Relaxed structures from a DFT study of O in place of N at the 180° domain wall on (10-10) in wurtzite AlN

They can include metastable forms and reference structures, such as a clean host or a free molecule. Learned potentials proposed many of the starting structures, and made any amorphous part.

The defect with the wall at one place (Al108N107O, charge +1), relaxed in r2SCAN+rVV10:
216
Lattice="9.9454 0 0 0 9.3111 0 -0.0006 1.5534 24.2525" pbc="T T T"
N 2.723 2.243 0.941
Al 4.643 2.243 0.946
N 7.696 2.243 0.942
Al 9.616 2.243 0.946
N 2.723 5.346 0.941
Al 4.643 5.346 0.946
N 7.696 5.346 0.941
Al 9.616 5.346 0.945
N 2.723 8.45 0.941
Al 4.643 8.45 0.946
N 7.696 8.45 0.942
Al 9.616 8.45 0.946
N 0.255 0.691 1.815
Al 2.143 0.691 1.803
N 5.227 0.691 1.815
Al 7.116 0.691 1.803
N 0.255 3.795 1.816
Al 2.143 3.795 1.803
N 5.228 3.795 1.815
Al 7.115 3.795 1.804
N 0.255 6.898 1.816
Al 2.143 6.898 1.803
N 5.228 6.898 1.815
Al 7.115 6.898 1.804
N 2.736 0.691 3.605
Al 4.631 0.691 3.606
N 7.709 0.691 3.606
Al 9.604 0.691 3.606
N 2.736 3.795 3.605
Al 4.631 3.795 3.606
N 7.709 3.795 3.606
Al 9.604 3.795 3.607
N 2.736 6.898 3.605
Al 4.631 6.898 3.606
N 7.709 6.898 3.606
Al 9.604 6.898 3.607
N 0.251 2.243 4.502
Al 2.15 2.243 4.493
N 5.223 2.243 4.502
Al 7.122 2.243 4.494
N 0.25 5.347 4.505
Al 2.15 5.347 4.494
N 5.223 5.347 4.503
Al 7.122 5.347 4.496
Al 7.122 8.45 4.494
N 0.251 8.45 4.502
Al 2.15 8.45 4.493
N 5.223 8.45 4.502
N 2.737 2.244 6.294
Al 4.635 2.244 6.287
N 7.71 2.243 6.296
Al 9.607 2.244 6.287
N 2.737 5.347 6.296
Al 4.636 5.347 6.288
N 7.711 5.347 6.298
Al 9.608 5.347 6.29
Al 4.635 8.45 6.287
N 2.737 8.45 6.294
N 7.71 8.45 6.296
Al 9.607 8.45 6.287
N 0.251 0.691 7.192
Al 2.15 0.691 7.177
N 5.223 0.691 7.191
Al 7.119 0.691 7.178
N 0.251 3.793 7.196
Al 2.15 3.795 7.18
N 5.224 3.795 7.192
Al 7.121 3.794 7.183
N 0.251 6.901 7.196
Al 2.15 6.899 7.18
N 5.224 6.899 7.192
Al 7.121 6.899 7.183
N 2.736 0.692 8.982
Al 4.636 0.692 8.974
N 7.707 0.692 8.983
Al 9.601 0.691 8.967
N 2.735 3.794 8.985
Al 4.636 3.797 8.975
N 7.711 3.792 8.989
Al 9.608 3.798 8.976
N 2.735 6.9 8.985
Al 4.636 6.897 8.975
N 7.711 6.902 8.989
Al 9.608 6.896 8.976
N 0.25 2.231 9.891
Al 2.148 2.243 9.857
N 5.221 2.243 9.882
Al 7.114 2.241 9.863
N 0.249 5.347 9.886
Al 2.146 5.347 9.866
N 5.222 5.347 9.879
Al 7.116 5.347 9.868
N 0.25 8.463 9.891
Al 2.148 8.451 9.857
N 5.221 8.451 9.882
Al 7.114 8.453 9.863
Al 9.591 2.285 11.647
Al 9.591 8.409 11.648
N 2.725 2.243 11.667
N 7.727 2.226 11.678
Al 4.627 2.254 11.666
N 2.741 5.347 11.667
Al 4.632 5.347 11.671
N 7.718 5.347 11.67
Al 9.602 5.347 11.675
Al 4.627 8.44 11.666
N 2.725 8.451 11.667
N 7.727 8.468 11.678
N 0.241 3.782 12.544
Al 2.165 3.803 12.54
N 5.21 3.793 12.537
Al 7.128 3.797 12.539
N 0.241 6.911 12.544
Al 2.164 6.891 12.54
N 5.21 6.901 12.537
Al 7.128 6.897 12.539
O 0.257 10.003 12.53
Al 2.274 10.003 12.545
N 5.173 10.003 12.543
Al 7.087 10.003 12.532
Al 0.337 3.802 14.427
N 2.253 3.796 14.411
Al 5.306 3.796 14.421
N 7.226 3.795 14.41
Al 0.337 6.892 14.427
N 2.253 6.898 14.411
Al 5.306 6.898 14.421
N 7.226 6.899 14.41
N 2.231 10.003 14.392
Al 5.307 10.003 14.43
N 7.228 10.003 14.399
Al 0.351 10.002 14.467
N 4.718 2.241 15.282
Al 7.798 2.245 15.277
N 9.693 2.238 15.265
Al 2.836 2.253 15.284
Al 2.838 5.347 15.285
N 4.723 5.347 15.282
Al 7.802 5.347 15.282
N 9.692 5.347 15.283
Al 2.836 8.441 15.284
Al 7.798 8.45 15.277
N 4.718 8.454 15.282
N 9.693 8.456 15.265
Al 0.343 2.244 17.088
N 2.237 2.241 17.065
Al 5.318 2.244 17.088
N 7.215 2.243 17.067
Al 0.346 5.347 17.087
N 2.24 5.347 17.071
Al 5.318 5.347 17.086
N 7.213 5.347 17.071
Al 0.343 8.45 17.088
N 2.237 8.454 17.065
Al 5.318 8.451 17.088
N 7.215 8.452 17.067
Al 2.828 3.796 17.973
N 4.726 3.794 17.966
Al 7.798 3.796 17.972
N 9.698 3.794 17.962
Al 2.828 6.899 17.973
N 4.725 6.9 17.966
Al 7.798 6.899 17.972
N 9.698 6.9 17.962
Al 2.828 10.003 17.974
N 4.726 10.003 17.966
Al 7.798 10.003 17.972
N 9.698 10.003 17.962
Al 0.34 3.795 19.768
N 2.239 3.795 19.758
Al 5.313 3.795 19.769
N 7.212 3.795 19.758
Al 0.34 6.9 19.768
N 2.239 6.9 19.758
Al 5.313 6.899 19.769
N 7.212 6.9 19.758
Al 0.34 10.003 19.768
N 2.239 10.003 19.758
Al 5.313 10.003 19.77
N 7.212 10.003 19.758
Al 2.831 2.244 20.656
N 4.726 2.244 20.656
Al 7.803 2.244 20.655
N 9.699 2.243 20.654
Al 2.83 5.347 20.654
N 4.726 5.347 20.655
Al 7.803 5.347 20.655
N 9.699 5.347 20.653
Al 2.831 8.451 20.655
N 4.726 8.451 20.655
Al 7.803 8.451 20.655
N 9.698 8.451 20.654
N 2.234 2.244 22.445
N 7.207 2.244 22.445
N 2.234 5.348 22.444
N 7.207 5.348 22.445
N 2.234 8.451 22.445
N 7.207 8.451 22.445
Al 0.346 2.244 22.459
Al 5.319 2.244 22.459
Al 0.346 5.348 22.458
Al 5.319 5.348 22.458
Al 0.346 8.451 22.458
Al 5.319 8.451 22.459
Al 2.818 3.796 23.316
N 4.738 3.796 23.319
Al 7.79 3.796 23.316
N 9.71 3.796 23.319
Al 2.818 6.899 23.316
N 4.738 6.899 23.319
Al 7.79 6.899 23.316
N 9.71 6.899 23.318
Al 2.818 10.003 23.316
N 4.738 10.003 23.319
Al 7.79 10.003 23.316
N 9.71 10.003 23.319

The defect with the wall at one place (Al108N107O, charge +1), relaxed in r2SCAN+rVV10:
216
Lattice="9.9454 0 0 0 9.3111 0 -0.0006 1.5534 24.2525" pbc="T T T"
N 2.724 2.243 0.941
Al 4.644 2.243 0.946
N 7.697 2.243 0.941
Al 9.617 2.243 0.946
N 2.724 5.346 0.941
Al 4.644 5.346 0.946
N 7.697 5.346 0.941
Al 9.617 5.346 0.946
N 2.724 8.45 0.941
Al 4.644 8.45 0.946
N 7.697 8.45 0.941
Al 9.617 8.45 0.946
N 0.255 0.691 1.815
Al 2.143 0.691 1.803
N 5.228 0.691 1.816
Al 7.116 0.691 1.803
N 0.255 3.795 1.816
Al 2.143 3.795 1.803
N 5.228 3.795 1.816
Al 7.116 3.795 1.803
N 0.255 6.898 1.816
Al 2.143 6.898 1.803
N 5.228 6.898 1.816
Al 7.116 6.898 1.803
N 2.734 0.691 3.605
Al 4.629 0.691 3.606
N 7.707 0.691 3.606
Al 9.602 0.691 3.606
N 2.734 3.795 3.605
Al 4.63 3.795 3.606
N 7.707 3.795 3.606
Al 9.602 3.795 3.606
N 2.734 6.898 3.605
Al 4.63 6.898 3.606
N 7.707 6.898 3.606
Al 9.602 6.898 3.606
N 0.248 2.243 4.502
Al 2.147 2.243 4.493
N 5.221 2.243 4.502
Al 7.119 2.243 4.494
N 0.248 5.347 4.504
Al 2.147 5.347 4.494
N 5.221 5.347 4.503
Al 7.12 5.347 4.495
N 0.248 8.45 4.502
Al 2.147 8.45 4.493
N 5.221 8.45 4.502
Al 7.119 8.45 4.494
N 2.733 2.244 6.294
Al 4.631 2.244 6.287
N 7.706 2.243 6.296
Al 9.603 2.244 6.286
N 2.733 5.347 6.296
Al 4.632 5.347 6.288
N 7.707 5.347 6.298
Al 9.604 5.347 6.289
N 2.733 8.45 6.294
Al 4.631 8.45 6.287
N 7.706 8.45 6.296
Al 9.603 8.45 6.286
N 0.247 0.691 7.192
Al 2.146 0.691 7.178
N 5.218 0.691 7.191
Al 7.115 0.691 7.178
N 0.247 3.793 7.195
Al 2.146 3.795 7.18
N 5.219 3.795 7.192
Al 7.117 3.795 7.183
N 0.247 6.901 7.195
Al 2.146 6.899 7.18
N 5.219 6.899 7.192
Al 7.117 6.899 7.183
N 2.731 0.692 8.982
Al 4.63 0.692 8.973
N 7.701 0.692 8.983
Al 9.594 0.692 8.966
N 2.73 3.795 8.984
Al 4.63 3.797 8.974
N 7.705 3.793 8.989
Al 9.601 3.798 8.973
N 2.73 6.9 8.984
Al 4.63 6.897 8.974
N 7.706 6.902 8.988
Al 9.601 6.896 8.973
N 0.245 2.232 9.89
Al 2.146 2.243 9.861
N 5.214 2.243 9.883
Al 7.11 2.241 9.867
N 0.244 5.347 9.884
Al 2.143 5.347 9.87
N 5.216 5.347 9.879
Al 7.113 5.347 9.872
N 0.245 8.462 9.89
Al 2.146 8.451 9.861
N 5.214 8.451 9.883
Al 7.11 8.453 9.867
Al 9.585 2.293 11.641
Al 9.585 8.401 11.641
N 2.708 2.24 11.671
Al 4.624 2.25 11.664
N 7.715 2.23 11.678
N 2.728 5.347 11.67
Al 4.63 5.347 11.665
N 7.705 5.347 11.672
Al 9.601 5.347 11.669
Al 4.624 8.445 11.664
N 2.708 8.454 11.671
N 7.715 8.464 11.678
N 0.245 3.784 12.57
Al 2.144 3.803 12.565
N 5.214 3.792 12.562
Al 7.107 3.798 12.564
N 0.245 6.91 12.57
Al 2.144 6.892 12.565
N 5.214 6.902 12.562
Al 7.108 6.896 12.564
O 0.256 10.003 12.563
Al 2.216 10.003 12.56
N 5.196 10.003 12.564
Al 7.084 10.003 12.559
N 2.721 10.003 14.346
N 7.722 10.003 14.336
N 2.74 3.796 14.35
Al 4.629 3.798 14.367
N 7.71 3.795 14.351
Al 9.593 3.802 14.373
N 2.74 6.898 14.35
Al 4.629 6.897 14.367
N 7.71 6.9 14.351
Al 9.593 6.892 14.373
Al 4.622 10.003 14.372
Al 9.58 10.002 14.434
N 0.244 2.241 15.208
N 5.205 2.24 15.223
Al 7.121 2.248 15.225
Al 2.166 2.252 15.229
N 0.24 5.347 15.224
Al 2.162 5.347 15.229
N 5.209 5.347 15.225
Al 7.126 5.347 15.228
Al 2.166 8.442 15.229
Al 7.121 8.446 15.225
N 0.244 8.453 15.208
N 5.205 8.454 15.223
Al 0.339 2.245 17.113
N 2.256 2.244 17.094
Al 5.309 2.243 17.113
N 7.23 2.242 17.091
Al 0.338 5.347 17.112
N 2.257 5.347 17.097
Al 5.309 5.347 17.112
N 7.229 5.347 17.096
Al 0.34 8.45 17.113
N 2.256 8.451 17.094
Al 5.309 8.452 17.113
N 7.23 8.453 17.091
Al 2.839 3.796 17.969
N 4.726 3.795 17.97
Al 7.809 3.796 17.966
N 9.698 3.794 17.966
Al 2.839 6.898 17.969
N 4.726 6.9 17.97
Al 7.809 6.899 17.966
N 9.698 6.901 17.966
Al 2.838 10.003 17.969
N 4.725 10.003 17.971
Al 7.809 10.003 17.967
N 9.698 10.003 17.963
Al 0.349 3.795 19.773
N 2.245 3.795 19.758
Al 5.322 3.795 19.775
N 7.218 3.795 19.757
Al 0.349 6.9 19.773
N 2.245 6.9 19.758
Al 5.322 6.899 19.775
N 7.219 6.9 19.757
Al 0.349 10.003 19.773
N 2.244 10.003 19.758
Al 5.322 10.003 19.775
N 7.218 10.003 19.757
Al 2.835 2.244 20.655
N 4.731 2.244 20.656
Al 7.808 2.244 20.654
N 9.704 2.243 20.654
Al 2.835 5.348 20.654
N 4.731 5.347 20.656
Al 7.807 5.348 20.653
N 9.704 5.347 20.654
Al 2.835 8.451 20.654
N 4.731 8.451 20.656
Al 7.808 8.451 20.654
N 9.704 8.451 20.654
N 2.237 2.244 22.445
N 7.21 2.244 22.445
N 2.238 5.348 22.445
N 7.211 5.348 22.444
N 2.238 8.451 22.445
N 7.21 8.451 22.445
Al 0.35 2.244 22.46
Al 5.323 2.244 22.461
Al 0.35 5.348 22.459
Al 5.323 5.348 22.46
Al 0.35 8.451 22.459
Al 5.323 8.451 22.46
Al 2.821 3.796 23.316
N 4.741 3.796 23.32
Al 7.793 3.796 23.315
N 9.713 3.796 23.319
Al 2.821 6.899 23.316
N 4.741 6.899 23.32
Al 7.793 6.899 23.315
N 9.713 6.899 23.319
Al 2.821 10.003 23.316
N 4.741 10.003 23.32
Al 7.793 10.003 23.316
N 9.713 10.003 23.319
